Relaxed structures: In0.125Ga0.875As0.125Sb0.875/Al0.25Ga0.75Sb on GaSb(001)

Each layer is strained to the substrate's lattice, and an alloy is one quasirandom cell.

A superlattice of the two layers (Al7As3Ga38In3Sb45), relaxed in r2SCAN:
96
Lattice="8.6394 0 0 0 8.6394 0 0 0 36.721" pbc="T T T"
Ga 8.636 4.314 0.736
In 0.095 0.01 0.82
Ga 4.239 0.011 0.849
Ga 4.324 4.309 0.759
As 2.25 0.019 2.346
Sb 2.154 4.305 2.264
Sb 6.488 4.313 2.285
Sb 6.408 0.007 2.363
Ga 2.183 6.562 3.699
Ga 2.172 2.081 3.771
Ga 6.472 6.464 3.828
Ga 6.485 2.175 3.853
Sb 4.308 2.156 5.335
Sb 0.047 6.498 5.27
Sb 4.284 6.48 5.289
Sb 0.025 2.14 5.364
Ga 4.284 4.336 6.812
Ga 0.044 4.366 6.843
Ga 4.3 8.619 6.835
Ga 0.022 8.59 6.878
Sb 6.451 4.425 8.308
Sb 6.458 8.528 8.338
Sb 2.195 4.343 8.399
Sb 2.182 8.618 8.421
Ga 2.186 2.175 9.893
In 6.46 2.16 9.916
Ga 2.263 6.466 9.981
Ga 6.348 6.475 9.988
Sb 8.637 6.417 11.38
Sb 4.216 2.143 11.547
Sb 0.107 2.229 11.475
As 4.289 6.494 11.463
Ga 4.29 4.438 12.899
Ga 0.022 4.355 12.989
Ga 4.214 8.524 12.99
In 0.113 8.609 13.083
Sb 6.452 4.344 14.444
Sb 2.185 4.367 14.495
Sb 6.37 8.614 14.535
As 2.284 8.593 14.573
Ga 2.217 2.08 15.915
Ga 6.432 2.181 15.982
Ga 6.457 6.457 16.035
Ga 2.191 6.56 16.004
Sb 0.016 2.147 17.432
Sb 4.309 2.162 17.541
Sb 0.008 6.495 17.507
Sb 4.318 6.476 17.57
Al 8.631 0.021 19.039
Ga 0.018 4.303 18.991
Ga 4.333 0.006 19.072
Ga 4.302 4.313 19.074
Sb 2.16 0.007 20.578
Sb 6.482 0.012 20.605
Sb 2.14 4.312 20.581
Sb 6.498 4.308 20.556
Al 2.158 2.159 22.129
Ga 6.485 2.173 22.13
Al 2.155 6.48 22.113
Ga 6.489 6.467 22.103
Sb 4.334 6.473 23.642
Sb 4.329 2.166 23.662
Sb 8.633 2.161 23.669
Sb 8.629 6.477 23.655
Ga 4.326 4.325 25.188
Ga 8.633 4.324 25.193
Ga 4.329 8.633 25.182
Ga 8.631 8.634 25.187
Sb 2.162 4.328 26.711
Sb 6.477 4.321 26.723
Sb 2.158 8.63 26.709
Sb 6.481 8.637 26.72
Ga 6.479 2.159 28.246
Ga 2.158 6.478 28.249
Ga 6.481 6.479 28.247
Al 2.156 2.161 28.252
Sb 4.332 2.151 29.782
Sb 8.623 2.169 29.792
Sb 4.325 6.488 29.773
Sb 8.632 6.471 29.785
Ga 4.339 4.323 31.286
Ga 8.62 4.323 31.335
Ga 4.326 8.636 31.322
Al 8.631 8.638 31.327
Sb 2.187 4.322 32.807
Sb 6.45 4.325 32.877
Sb 2.169 8.638 32.853
Sb 6.465 8.634 32.876
Al 2.184 2.181 34.367
Ga 6.445 2.153 34.409
Al 2.182 6.46 34.376
Ga 6.445 6.487 34.425
Sb 0.003 2.229 35.866
Sb 0.006 6.414 35.883
Sb 4.305 2.142 35.973
Sb 4.301 6.498 35.991
